Relaxed structures from a DFT study of an adlayer of N(CH3)3 on Al-terminated θ-CuAl2(001)

They can include metastable forms and reference structures, such as a clean host or a free molecule. Learned potentials proposed many of the starting structures, and made any amorphous part.

A slab (Al64C3Cu24H9N), relaxed in rev-vdW-DF2 with the first 48 atoms held:
101
Lattice="12.0884 0 0 0 12.0884 0 0 0 25" pbc="T T F"
Al 3.979 0.957 6
Al 10.023 0.957 6
Al 0.957 2.065 6
Al 7.001 2.065 6
Al 5.088 3.979 6
Al 11.132 3.979 6
Al 2.065 5.088 6
Al 8.11 5.088 6
Al 3.979 7.001 6
Al 10.023 7.001 6
Al 0.957 8.11 6
Al 7.001 8.11 6
Al 5.088 10.023 6
Al 11.132 10.023 6
Al 2.065 11.132 6
Al 8.11 11.132 6
Cu 0 0 7.218
Cu 6.044 0 7.218
Cu 3.022 3.022 7.218
Cu 9.066 3.022 7.218
Cu 0 6.044 7.218
Cu 6.044 6.044 7.218
Cu 3.022 9.066 7.218
Cu 9.066 9.066 7.218
Al 2.065 0.957 8.435
Al 8.11 0.957 8.435
Al 5.088 2.065 8.435
Al 11.132 2.065 8.435
Al 0.957 3.979 8.435
Al 7.001 3.979 8.435
Al 3.979 5.088 8.435
Al 10.023 5.088 8.435
Al 2.065 7.001 8.435
Al 8.11 7.001 8.435
Al 5.088 8.11 8.435
Al 11.132 8.11 8.435
Al 0.957 10.023 8.435
Al 7.001 10.023 8.435
Al 3.979 11.132 8.435
Al 10.023 11.132 8.435
Cu 0 0 9.653
Cu 6.044 0 9.653
Cu 3.022 3.022 9.653
Cu 9.066 3.022 9.653
Cu 0 6.044 9.653
Cu 6.044 6.044 9.653
Cu 3.022 9.066 9.653
Cu 9.066 9.066 9.653
Al 3.972 0.949 10.837
Al 10.009 0.958 10.824
Al 0.957 2.07 10.815
Al 7 2.09 10.781
Al 5.112 3.978 10.778
Al 11.155 3.958 10.802
Al 2.091 5.096 10.813
Al 8.094 5.073 10.845
Al 3.981 6.985 10.824
Al 10.002 6.983 10.797
Al 0.948 8.121 10.82
Al 6.983 8.129 10.805
Al 5.094 10.021 10.816
Al 11.144 10.012 10.818
Al 2.078 11.143 10.814
Al 8.118 11.157 10.814
Cu 6.033 0.024 12.125
Cu 3.043 3.008 12.122
Cu 0.029 6.046 12.117
Cu 3.02 9.059 12.123
Cu 9.067 9.095 12.116
Cu 12.084 12.083 12.122
Cu 9.056 3.049 12.154
Cu 6.072 6.028 12.153
Al 5.275 2.259 12.984
Al 10.02 5.159 13.03
Al 8.169 7.007 13.05
Al 2.088 0.92 13.11
Al 8.112 0.962 13.105
Al 11.176 2.096 13.094
Al 0.952 3.947 13.099
Al 3.991 5.077 13.11
Al 2.133 6.945 13.094
Al 5.121 8.148 13.094
Al 11.149 8.128 13.1
Al 0.92 9.985 13.1
Al 6.968 10.017 13.099
Al 3.943 11.155 13.11
Al 9.976 11.191 13.096
Al 7.147 4.115 13.435
N 7.298 4.237 15.641
H 9.063 3.065 15.731
H 9.328 4.835 15.746
H 5.797 5.732 15.748
H 7.474 6.347 15.742
H 6.779 2.194 15.887
H 5.4 3.325 15.91
C 8.687 4.023 16.117
C 6.815 5.554 16.122
C 6.44 3.18 16.231
H 8.711 4.013 17.221
H 6.815 5.576 17.226
H 6.498 3.228 17.333

A slab (Al64C3Cu24H9N), relaxed in rev-vdW-DF2 with the first 48 atoms held:
101
Lattice="12.0884 0 0 0 12.0884 0 0 0 25" pbc="T T F"
Al 3.979 0.957 6
Al 10.023 0.957 6
Al 0.957 2.065 6
Al 7.001 2.065 6
Al 5.088 3.979 6
Al 11.132 3.979 6
Al 2.065 5.088 6
Al 8.11 5.088 6
Al 3.979 7.001 6
Al 10.023 7.001 6
Al 0.957 8.11 6
Al 7.001 8.11 6
Al 5.088 10.023 6
Al 11.132 10.023 6
Al 2.065 11.132 6
Al 8.11 11.132 6
Cu 0 0 7.218
Cu 6.044 0 7.218
Cu 3.022 3.022 7.218
Cu 9.066 3.022 7.218
Cu 0 6.044 7.218
Cu 6.044 6.044 7.218
Cu 3.022 9.066 7.218
Cu 9.066 9.066 7.218
Al 2.065 0.957 8.435
Al 8.11 0.957 8.435
Al 5.088 2.065 8.435
Al 11.132 2.065 8.435
Al 0.957 3.979 8.435
Al 7.001 3.979 8.435
Al 3.979 5.088 8.435
Al 10.023 5.088 8.435
Al 2.065 7.001 8.435
Al 8.11 7.001 8.435
Al 5.088 8.11 8.435
Al 11.132 8.11 8.435
Al 0.957 10.023 8.435
Al 7.001 10.023 8.435
Al 3.979 11.132 8.435
Al 10.023 11.132 8.435
Cu 0 0 9.653
Cu 6.044 0 9.653
Cu 3.022 3.022 9.653
Cu 9.066 3.022 9.653
Cu 0 6.044 9.653
Cu 6.044 6.044 9.653
Cu 3.022 9.066 9.653
Cu 9.066 9.066 9.653
Al 10.017 0.949 10.837
Al 3.965 0.958 10.824
Al 0.956 2.09 10.781
Al 7.001 2.069 10.816
Al 5.111 3.957 10.802
Al 11.156 3.978 10.778
Al 2.05 5.073 10.845
Al 8.136 5.096 10.813
Al 3.958 6.983 10.797
Al 10.025 6.985 10.824
Al 0.939 8.129 10.805
Al 6.992 8.12 10.82
Al 5.1 10.012 10.818
Al 11.138 10.021 10.815
Al 8.122 11.143 10.814
Al 2.074 11.157 10.814
Cu 12.077 0.024 12.125
Cu 9.087 3.008 12.122
Cu 6.074 6.046 12.117
Cu 3.023 9.094 12.116
Cu 9.064 9.059 12.123
Cu 6.04 12.083 12.122
Cu 3.011 3.049 12.154
Cu 0.028 6.03 12.153
Al 11.319 2.259 12.984
Al 3.977 5.158 13.03
Al 2.126 7.006 13.05
Al 8.133 0.919 13.11
Al 2.069 0.962 13.105
Al 5.131 2.096 13.094
Al 6.995 3.946 13.099
Al 10.036 5.077 13.11
Al 8.178 6.945 13.094
Al 5.105 8.128 13.1
Al 11.166 8.149 13.094
Al 0.925 10.017 13.1
Al 6.965 9.984 13.1
Al 3.932 11.191 13.096
Al 9.988 11.154 13.11
Al 1.101 4.117 13.434
N 1.249 4.242 15.64
H 3.018 3.076 15.729
H 3.277 4.846 15.745
H 11.831 5.732 15.749
H 1.418 6.353 15.74
H 0.736 2.197 15.887
H 11.442 3.324 15.908
C 2.638 4.032 16.115
C 0.762 5.558 16.122
C 0.394 3.183 16.23
H 2.662 4.022 17.219
H 0.762 5.58 17.226
H 0.451 3.232 17.332

A slab (Al64C3Cu24H9N), relaxed in rev-vdW-DF2 with the first 48 atoms held:
101
Lattice="12.0884 0 0 0 12.0884 0 0 0 25" pbc="T T F"
Al 3.979 0.957 6
Al 10.023 0.957 6
Al 0.957 2.065 6
Al 7.001 2.065 6
Al 5.088 3.979 6
Al 11.132 3.979 6
Al 2.065 5.088 6
Al 8.11 5.088 6
Al 3.979 7.001 6
Al 10.023 7.001 6
Al 0.957 8.11 6
Al 7.001 8.11 6
Al 5.088 10.023 6
Al 11.132 10.023 6
Al 2.065 11.132 6
Al 8.11 11.132 6
Cu 0 0 7.218
Cu 6.044 0 7.218
Cu 3.022 3.022 7.218
Cu 9.066 3.022 7.218
Cu 0 6.044 7.218
Cu 6.044 6.044 7.218
Cu 3.022 9.066 7.218
Cu 9.066 9.066 7.218
Al 2.065 0.957 8.435
Al 8.11 0.957 8.435
Al 5.088 2.065 8.435
Al 11.132 2.065 8.435
Al 0.957 3.979 8.435
Al 7.001 3.979 8.435
Al 3.979 5.088 8.435
Al 10.023 5.088 8.435
Al 2.065 7.001 8.435
Al 8.11 7.001 8.435
Al 5.088 8.11 8.435
Al 11.132 8.11 8.435
Al 0.957 10.023 8.435
Al 7.001 10.023 8.435
Al 3.979 11.132 8.435
Al 10.023 11.132 8.435
Cu 0 0 9.653
Cu 6.044 0 9.653
Cu 3.022 3.022 9.653
Cu 9.066 3.022 9.653
Cu 0 6.044 9.653
Cu 6.044 6.044 9.653
Cu 3.022 9.066 9.653
Cu 9.066 9.066 9.653
Al 3.955 0.935 10.801
Al 9.999 0.956 10.778
Al 0.931 2.073 10.813
Al 7.017 2.051 10.845
Al 5.109 3.961 10.796
Al 11.129 3.963 10.824
Al 2.074 5.098 10.82
Al 8.127 5.106 10.806
Al 3.966 6.99 10.817
Al 10.016 6.999 10.815
Al 0.944 8.12 10.813
Al 6.992 8.134 10.814
Al 5.101 10.024 10.824
Al 11.138 10.016 10.837
Al 2.065 11.135 10.816
Al 8.11 11.157 10.782
Cu 2.992 3.024 12.117
Cu 0.002 6.037 12.123
Cu 6.043 6.071 12.116
Cu 3.026 9.061 12.122
Cu 9.077 9.091 12.126
Cu 12.068 12.074 12.122
Cu 6.055 0.027 12.155
Cu 9.039 3.007 12.153
Al 5.09 2.136 13.028
Al 9.836 11.326 12.984
Al 2.072 0.924 13.099
Al 11.119 2.054 13.11
Al 0.888 3.922 13.094
Al 6.942 3.984 13.052
Al 3.961 5.106 13.1
Al 9.989 5.127 13.094
Al 2.102 6.962 13.1
Al 8.141 6.995 13.099
Al 11.166 8.132 13.11
Al 5.133 8.167 13.097
Al 0.933 9.985 13.11
Al 6.995 10.026 13.104
Al 3.935 11.162 13.094
Al 7.964 1.094 13.434
N 7.812 1.216 15.64
H 6.019 0.088 15.726
H 5.798 1.863 15.746
H 7.69 3.329 15.742
H 9.351 2.671 15.755
H 9.687 0.257 15.91
H 8.281 11.248 15.883
C 6.419 1.035 16.114
C 8.327 2.52 16.124
C 8.643 0.137 16.23
H 6.394 1.023 17.218
H 8.325 2.542 17.229
H 8.584 0.183 17.331

A slab (Al64C6Cu24H18N2), relaxed in rev-vdW-DF2 with the first 48 atoms held:
114
Lattice="12.0884 0 0 0 12.0884 0 0 0 25" pbc="T T F"
Al 3.979 0.957 6
Al 10.023 0.957 6
Al 0.957 2.065 6
Al 7.001 2.065 6
Al 5.088 3.979 6
Al 11.132 3.979 6
Al 2.065 5.088 6
Al 8.11 5.088 6
Al 3.979 7.001 6
Al 10.023 7.001 6
Al 0.957 8.11 6
Al 7.001 8.11 6
Al 5.088 10.023 6
Al 11.132 10.023 6
Al 2.065 11.132 6
Al 8.11 11.132 6
Cu 0 0 7.218
Cu 6.044 0 7.218
Cu 3.022 3.022 7.218
Cu 9.066 3.022 7.218
Cu 0 6.044 7.218
Cu 6.044 6.044 7.218
Cu 3.022 9.066 7.218
Cu 9.066 9.066 7.218
Al 2.065 0.957 8.435
Al 8.11 0.957 8.435
Al 5.088 2.065 8.435
Al 11.132 2.065 8.435
Al 0.957 3.979 8.435
Al 7.001 3.979 8.435
Al 3.979 5.088 8.435
Al 10.023 5.088 8.435
Al 2.065 7.001 8.435
Al 8.11 7.001 8.435
Al 5.088 8.11 8.435
Al 11.132 8.11 8.435
Al 0.957 10.023 8.435
Al 7.001 10.023 8.435
Al 3.979 11.132 8.435
Al 10.023 11.132 8.435
Cu 0 0 9.653
Cu 6.044 0 9.653
Cu 3.022 3.022 9.653
Cu 9.066 3.022 9.653
Cu 0 6.044 9.653
Cu 6.044 6.044 9.653
Cu 3.022 9.066 9.653
Cu 9.066 9.066 9.653
Al 9.992 0.942 10.808
Al 3.994 0.959 10.833
Al 0.927 2.095 10.798
Al 6.977 2.061 10.782
Al 5.094 3.951 10.783
Al 11.125 3.979 10.82
Al 2.085 5.095 10.801
Al 3.995 7.003 10.833
Al 9.992 6.986 10.808
Al 0.927 8.14 10.798
Al 6.977 8.105 10.782
Al 5.094 9.995 10.784
Al 11.125 10.023 10.82
Al 2.084 11.139 10.801
Al 8.094 5.089 10.852
Al 8.094 11.133 10.853
Cu 12.056 0.009 12.111
Cu 3.026 2.982 12.144
Cu 9.046 3.035 12.121
Cu 12.057 6.053 12.111
Cu 3.025 9.026 12.144
Cu 9.045 9.079 12.121
Cu 6.027 6.036 12.159
Cu 6.027 12.08 12.159
Al 2.069 0.875 13.008
Al 6.818 3.772 13.004
Al 2.07 6.919 13.008
Al 6.817 9.815 13.005
Al 8.122 0.95 13.092
Al 11.152 2.117 13.09
Al 0.93 3.977 13.106
Al 3.932 5.072 13.051
Al 9.973 5.13 13.114
Al 8.123 6.993 13.091
Al 11.151 8.161 13.09
Al 0.93 10.021 13.106
Al 3.931 11.117 13.051
Al 9.972 11.174 13.114
Al 4.926 1.916 13.412
Al 4.925 7.958 13.413
N 4.75 1.823 15.658
H 5.594 5.927 15.688
N 4.751 7.864 15.658
H 5.575 11.966 15.69
H 3.178 0.408 15.786
H 6.766 1.196 15.808
H 2.657 2.115 15.783
H 3.191 6.436 15.787
H 6.773 7.256 15.807
H 2.655 8.137 15.787
H 6.044 3.483 15.863
H 4.3 3.877 15.854
H 6.03 9.537 15.861
H 4.282 9.914 15.855
C 5.77 0.863 16.134
C 5.78 6.913 16.133
C 3.418 1.414 16.156
C 5.054 3.159 16.212
C 3.423 7.443 16.158
C 5.043 9.203 16.212
H 5.748 0.792 17.237
H 5.759 6.842 17.236
H 3.41 1.419 17.262
H 5.036 3.125 17.317
H 3.417 7.447 17.264
H 5.027 9.169 17.317

A slab (Al64C6Cu24H18N2), relaxed in rev-vdW-DF2 with the first 48 atoms held:
114
Lattice="12.0884 0 0 0 12.0884 0 0 0 25" pbc="T T F"
Al 3.979 0.957 6
Al 10.023 0.957 6
Al 0.957 2.065 6
Al 7.001 2.065 6
Al 5.088 3.979 6
Al 11.132 3.979 6
Al 2.065 5.088 6
Al 8.11 5.088 6
Al 3.979 7.001 6
Al 10.023 7.001 6
Al 0.957 8.11 6
Al 7.001 8.11 6
Al 5.088 10.023 6
Al 11.132 10.023 6
Al 2.065 11.132 6
Al 8.11 11.132 6
Cu 0 0 7.218
Cu 6.044 0 7.218
Cu 3.022 3.022 7.218
Cu 9.066 3.022 7.218
Cu 0 6.044 7.218
Cu 6.044 6.044 7.218
Cu 3.022 9.066 7.218
Cu 9.066 9.066 7.218
Al 2.065 0.957 8.435
Al 8.11 0.957 8.435
Al 5.088 2.065 8.435
Al 11.132 2.065 8.435
Al 0.957 3.979 8.435
Al 7.001 3.979 8.435
Al 3.979 5.088 8.435
Al 10.023 5.088 8.435
Al 2.065 7.001 8.435
Al 8.11 7.001 8.435
Al 5.088 8.11 8.435
Al 11.132 8.11 8.435
Al 0.957 10.023 8.435
Al 7.001 10.023 8.435
Al 3.979 11.132 8.435
Al 10.023 11.132 8.435
Cu 0 0 9.653
Cu 6.044 0 9.653
Cu 3.022 3.022 9.653
Cu 9.066 3.022 9.653
Cu 0 6.044 9.653
Cu 6.044 6.044 9.653
Cu 3.022 9.066 9.653
Cu 9.066 9.066 9.653
Al 10.02 0.95 10.823
Al 0.968 2.082 10.817
Al 6.997 2.093 10.783
Al 5.106 3.983 10.802
Al 11.166 3.963 10.806
Al 2.075 5.112 10.775
Al 8.083 5.067 10.835
Al 3.964 7.003 10.786
Al 9.985 6.974 10.784
Al 0.968 8.101 10.836
Al 6.968 8.12 10.809
Al 5.083 10.018 10.825
Al 11.149 10.005 10.794
Al 8.121 11.148 10.813
Al 2.098 11.164 10.799
Al 3.993 0.976 10.852
Cu 0.009 0.024 12.11
Cu 6.047 0.026 12.13
Cu 3.062 3.043 12.13
Cu 9.079 3.028 12.148
Cu 0.033 6.074 12.143
Cu 2.996 9.059 12.148
Cu 9.032 9.084 12.109
Cu 6.04 6.003 12.159
Al 5.297 2.281 13.019
Al 10.004 5.159 13.005
Al 3.789 5.276 12.977
Al 11.115 8.165 13.034
Al 0.884 10.015 13.027
Al 8.176 0.9 13.054
Al 2.099 0.952 13.114
Al 11.209 2.121 13.096
Al 0.984 3.991 13.11
Al 8.125 7 13.067
Al 5.069 8.099 13.117
Al 6.924 9.983 13.089
Al 10.034 11.133 13.118
Al 3.949 11.176 13.104
Al 7.21 4.108 13.422
Al 1.931 7.15 13.416
N 1.764 7.307 15.649
N 7.365 4.167 15.654
H 5.267 4.397 15.711
H 0.167 5.919 15.733
H 6.195 5.926 15.746
H 11.764 7.638 15.722
H 3.058 8.983 15.734
H 1.315 9.374 15.732
H 8.214 2.233 15.816
H 6.428 2.269 15.768
H 9.467 4.292 15.851
H 2.541 5.352 15.91
H 8.619 5.862 15.86
H 3.758 6.657 15.915
C 6.161 4.892 16.118
C 0.412 6.921 16.113
C 2.074 8.678 16.116
C 7.321 2.775 16.16
C 8.571 4.822 16.206
C 2.749 6.378 16.247
H 6.115 4.892 17.223
H 0.376 6.922 17.218
H 2.076 8.711 17.221
H 7.296 2.777 17.265
H 8.543 4.794 17.311
H 2.69 6.429 17.35

A slab (Al64C6Cu24H18N2), relaxed in rev-vdW-DF2 with the first 48 atoms held:
114
Lattice="12.0884 0 0 0 12.0884 0 0 0 25" pbc="T T F"
Al 3.979 0.957 6
Al 10.023 0.957 6
Al 0.957 2.065 6
Al 7.001 2.065 6
Al 5.088 3.979 6
Al 11.132 3.979 6
Al 2.065 5.088 6
Al 8.11 5.088 6
Al 3.979 7.001 6
Al 10.023 7.001 6
Al 0.957 8.11 6
Al 7.001 8.11 6
Al 5.088 10.023 6
Al 11.132 10.023 6
Al 2.065 11.132 6
Al 8.11 11.132 6
Cu 0 0 7.218
Cu 6.044 0 7.218
Cu 3.022 3.022 7.218
Cu 9.066 3.022 7.218
Cu 0 6.044 7.218
Cu 6.044 6.044 7.218
Cu 3.022 9.066 7.218
Cu 9.066 9.066 7.218
Al 2.065 0.957 8.435
Al 8.11 0.957 8.435
Al 5.088 2.065 8.435
Al 11.132 2.065 8.435
Al 0.957 3.979 8.435
Al 7.001 3.979 8.435
Al 3.979 5.088 8.435
Al 10.023 5.088 8.435
Al 2.065 7.001 8.435
Al 8.11 7.001 8.435
Al 5.088 8.11 8.435
Al 11.132 8.11 8.435
Al 0.957 10.023 8.435
Al 7.001 10.023 8.435
Al 3.979 11.132 8.435
Al 10.023 11.132 8.435
Cu 0 0 9.653
Cu 6.044 0 9.653
Cu 3.022 3.022 9.653
Cu 9.066 3.022 9.653
Cu 0 6.044 9.653
Cu 6.044 6.044 9.653
Cu 3.022 9.066 9.653
Cu 9.066 9.066 9.653
Al 9.996 0.949 10.803
Al 3.973 0.952 10.832
Al 0.953 2.073 10.814
Al 6.986 2.1 10.767
Al 5.106 3.993 10.786
Al 11.153 3.961 10.804
Al 2.104 5.109 10.808
Al 8.098 5.082 10.841
Al 10.012 6.989 10.803
Al 0.962 8.115 10.821
Al 6.993 8.139 10.777
Al 5.109 10.025 10.781
Al 11.152 10.001 10.809
Al 2.08 11.142 10.808
Al 8.092 11.133 10.827
Al 4.006 7.005 10.869
Cu 6.039 0.004 12.143
Cu 3.037 3.018 12.116
Cu 9.058 3.065 12.139
Cu 0.036 6.044 12.111
Cu 3.05 9.053 12.132
Cu 9.056 9.113 12.149
Cu 0.011 12.082 12.114
Cu 6.072 6.059 12.168
Al 5.247 2.241 12.978
Al 8.192 6.993 13.018
Al 5.314 8.346 13.018
Al 9.989 11.232 13.024
Al 2.077 0.946 13.122
Al 8.109 1.001 13.05
Al 11.165 2.088 13.089
Al 0.945 3.944 13.094
Al 3.996 5.077 13.128
Al 10.044 5.147 13.057
Al 2.134 6.943 13.106
Al 11.155 8.116 13.11
Al 0.934 9.975 13.095
Al 3.919 11.175 13.058
Al 7.117 4.093 13.396
Al 7.185 10.247 13.427
N 7.286 4.174 15.643
H 8.798 2.692 15.675
H 9.393 4.371 15.717
H 5.173 10.217 15.738
N 7.281 10.383 15.667
H 5.795 11.889 15.725
H 6.11 5.927 15.761
H 7.881 6.19 15.75
H 6.691 8.364 15.764
H 8.459 8.635 15.828
H 8.211 0.186 15.87
H 6.383 2.273 15.869
H 5.249 3.645 15.909
H 9.325 10.889 15.908
C 8.612 3.693 16.089
C 7.074 5.551 16.135
C 5.963 10.879 16.122
C 6.243 3.302 16.228
C 7.483 9.008 16.171
C 8.339 11.246 16.235
H 8.653 3.656 17.194
H 7.079 5.57 17.241
H 5.922 10.898 17.227
H 6.311 3.327 17.331
H 7.447 8.995 17.276
H 8.286 11.229 17.34

A slab (Al64C6Cu24H18N2), relaxed in rev-vdW-DF2 with the first 48 atoms held:
114
Lattice="12.0884 0 0 0 12.0884 0 0 0 25" pbc="T T F"
Al 3.979 0.957 6
Al 10.023 0.957 6
Al 0.957 2.065 6
Al 7.001 2.065 6
Al 5.088 3.979 6
Al 11.132 3.979 6
Al 2.065 5.088 6
Al 8.11 5.088 6
Al 3.979 7.001 6
Al 10.023 7.001 6
Al 0.957 8.11 6
Al 7.001 8.11 6
Al 5.088 10.023 6
Al 11.132 10.023 6
Al 2.065 11.132 6
Al 8.11 11.132 6
Cu 0 0 7.218
Cu 6.044 0 7.218
Cu 3.022 3.022 7.218
Cu 9.066 3.022 7.218
Cu 0 6.044 7.218
Cu 6.044 6.044 7.218
Cu 3.022 9.066 7.218
Cu 9.066 9.066 7.218
Al 2.065 0.957 8.435
Al 8.11 0.957 8.435
Al 5.088 2.065 8.435
Al 11.132 2.065 8.435
Al 0.957 3.979 8.435
Al 7.001 3.979 8.435
Al 3.979 5.088 8.435
Al 10.023 5.088 8.435
Al 2.065 7.001 8.435
Al 8.11 7.001 8.435
Al 5.088 8.11 8.435
Al 11.132 8.11 8.435
Al 0.957 10.023 8.435
Al 7.001 10.023 8.435
Al 3.979 11.132 8.435
Al 10.023 11.132 8.435
Cu 0 0 9.653
Cu 6.044 0 9.653
Cu 3.022 3.022 9.653
Cu 9.066 3.022 9.653
Cu 0 6.044 9.653
Cu 6.044 6.044 9.653
Cu 3.022 9.066 9.653
Cu 9.066 9.066 9.653
Al 3.984 0.946 10.845
Al 10.003 0.951 10.805
Al 0.954 2.074 10.819
Al 6.989 2.101 10.766
Al 5.104 3.988 10.783
Al 11.149 3.965 10.812
Al 2.09 5.097 10.814
Al 8.095 5.091 10.839
Al 3.984 6.99 10.844
Al 10.003 6.995 10.804
Al 0.954 8.118 10.819
Al 6.989 8.145 10.765
Al 5.104 10.032 10.784
Al 11.148 10.009 10.813
Al 2.09 11.141 10.813
Al 8.095 11.135 10.84
Cu 0.022 0 12.115
Cu 3.038 3.007 12.123
Cu 9.054 3.082 12.144
Cu 0.022 6.044 12.116
Cu 6.057 6.053 12.148
Cu 3.038 9.051 12.123
Cu 9.054 9.126 12.143
Cu 6.058 0.009 12.15
Al 8.143 0.997 13.038
Al 5.269 2.253 12.98
Al 10.002 5.189 13.045
Al 8.14 7.042 13.038
Al 5.268 8.295 12.979
Al 10.004 11.231 13.049
Al 2.12 0.902 13.104
Al 11.155 2.086 13.099
Al 0.937 3.939 13.099
Al 3.982 5.08 13.118
Al 2.123 6.945 13.103
Al 11.155 8.13 13.098
Al 0.937 9.983 13.099
Al 3.98 11.126 13.117
Al 7.115 4.134 13.403
Al 7.114 10.175 13.402
N 7.247 4.275 15.649
N 7.245 10.307 15.649
H 6.133 0.011 15.745
H 7.911 0.219 15.749
H 8.755 2.789 15.719
H 9.353 4.468 15.741
H 6.064 6.023 15.737
H 7.832 6.301 15.74
H 8.691 8.76 15.714
H 9.358 10.412 15.74
H 6.328 2.383 15.884
H 5.205 3.763 15.902
H 6.249 8.452 15.878
H 5.183 9.877 15.899
C 8.567 3.797 16.116
C 7.027 5.658 16.123
C 8.545 9.774 16.114
C 7.081 11.695 16.129
C 6.193 3.414 16.233
C 6.157 9.488 16.229
H 8.597 3.776 17.222
H 7.022 5.688 17.229
H 8.574 9.748 17.219
H 7.077 11.72 17.235
H 6.251 3.449 17.336
H 6.214 9.518 17.333

A slab (Al64C9Cu24H27N3), relaxed in rev-vdW-DF2 with the first 48 atoms held:
127
Lattice="12.0884 0 0 0 12.0884 0 0 0 25" pbc="T T F"
Al 3.979 0.957 6
Al 10.023 0.957 6
Al 0.957 2.065 6
Al 7.001 2.065 6
Al 5.088 3.979 6
Al 11.132 3.979 6
Al 2.065 5.088 6
Al 8.11 5.088 6
Al 3.979 7.001 6
Al 10.023 7.001 6
Al 0.957 8.11 6
Al 7.001 8.11 6
Al 5.088 10.023 6
Al 11.132 10.023 6
Al 2.065 11.132 6
Al 8.11 11.132 6
Cu 0 0 7.218
Cu 6.044 0 7.218
Cu 3.022 3.022 7.218
Cu 9.066 3.022 7.218
Cu 0 6.044 7.218
Cu 6.044 6.044 7.218
Cu 3.022 9.066 7.218
Cu 9.066 9.066 7.218
Al 2.065 0.957 8.435
Al 8.11 0.957 8.435
Al 5.088 2.065 8.435
Al 11.132 2.065 8.435
Al 0.957 3.979 8.435
Al 7.001 3.979 8.435
Al 3.979 5.088 8.435
Al 10.023 5.088 8.435
Al 2.065 7.001 8.435
Al 8.11 7.001 8.435
Al 5.088 8.11 8.435
Al 11.132 8.11 8.435
Al 0.957 10.023 8.435
Al 7.001 10.023 8.435
Al 3.979 11.132 8.435
Al 10.023 11.132 8.435
Cu 0 0 9.653
Cu 6.044 0 9.653
Cu 3.022 3.022 9.653
Cu 9.066 3.022 9.653
Cu 0 6.044 9.653
Cu 6.044 6.044 9.653
Cu 3.022 9.066 9.653
Cu 9.066 9.066 9.653
Al 3.954 0.91 10.804
Al 9.998 0.947 10.775
Al 7.014 2.044 10.827
Al 0.946 2.06 10.816
Al 5.11 3.942 10.784
Al 11.15 3.965 10.813
Al 2.077 5.096 10.802
Al 8.136 5.132 10.785
Al 3.978 7.009 10.834
Al 10.029 7.035 10.826
Al 0.919 8.13 10.772
Al 6.965 8.134 10.764
Al 5.071 10.015 10.794
Al 11.11 10.02 10.82
Al 8.104 11.147 10.795
Al 2.048 11.101 10.87
Cu 6.074 0.004 12.147
Cu 3.004 2.981 12.104
Cu 9.062 3.014 12.139
Cu 6 6.072 12.129
Cu 12.05 6.059 12.14
Cu 9.065 9.098 12.149
Cu 12.066 12.057 12.143
Cu 3.008 9.039 12.163
Al 6.938 3.966 12.994
Al 9.937 5.136 13.031
Al 2.082 6.916 13.012
Al 8.071 7.016 13.045
Al 0.731 9.804 13.032
Al 6.833 9.869 12.975
Al 9.795 11.353 12.991
Al 2.109 0.875 13.101
Al 5.088 2.088 13.064
Al 11.198 2.115 13.05
Al 0.966 3.983 13.131
Al 3.927 5.053 13.052
Al 3.995 11.106 13.139
Al 7.963 1.164 13.408
Al 10.926 7.933 13.406
Al 4.973 8.001 13.381
N 7.905 1.339 15.664
H 4.701 5.68 15.696
H 6.378 6.283 15.661
H 2.877 7.182 15.749
N 4.89 7.786 15.656
N 10.773 7.859 15.672
H 9.287 9.359 15.675
H 10.967 9.961 15.669
H 7.554 11.349 15.71
H 6.083 0.271 15.754
H 9.749 0.308 15.766
H 9.879 2.085 15.829
H 7.892 3.445 15.837
H 0.71 8.421 15.761
H 3.134 8.953 15.778
H 6.28 2.683 15.854
H 10.235 5.831 15.946
H 0.413 6.659 15.861
H 8.867 6.964 15.869
H 6.783 8.699 15.876
H 5.397 9.816 15.939
C 7.114 0.18 16.126
C 5.377 6.457 16.082
C 3.511 7.987 16.145
C 10.294 9.195 16.084
C 9.29 1.222 16.17
C 7.316 2.582 16.203
C 0.054 7.647 16.184
C 5.756 8.825 16.247
C 9.888 6.829 16.252
H 7.113 0.127 17.232
H 5.416 6.398 17.187
H 10.274 9.275 17.188
H 9.289 1.188 17.276
H 7.341 2.566 17.31
H 0.066 7.706 17.289
H 3.486 7.97 17.252
H 9.891 6.903 17.357
H 5.741 8.746 17.352
